Relaxed crystal structures

Ca2FeCrO6 (P21/c), relaxed in r2SCAN+U:
{"group": "P2_1/n", "cell": {"a": 5.275, "b": 5.404, "c": 7.564, "beta": 90.38}, "sites": [["Ca", "4e", 0.993, 0.0466, 0.2514], ["Fe", "2c", 0, 0.5, 0], ["Cr", "2b", 0.5, 0, 0], ["O", "4e", 0.0723, 0.4818, 0.2562], ["O", "4e", 0.6998, 0.2884, 0.0394], ["O", "4e", 0.7228, 0.3067, 0.4647]]}

Cd2CoFeO6 (P21/c), relaxed in r2SCAN+U:
{"group": "P2_1/n", "cell": {"a": 5.216, "b": 5.343, "c": 7.547, "beta": 90.46}, "sites": [["Cd", "4e", 0.989, 0.0449, 0.2509], ["Fe", "2c", 0, 0.5, 0], ["Co", "2b", 0.5, 0, 0], ["O", "4e", 0.0911, 0.4769, 0.2416], ["O", "4e", 0.7127, 0.3023, 0.0481], ["O", "4e", 0.7062, 0.2965, 0.4549]]}
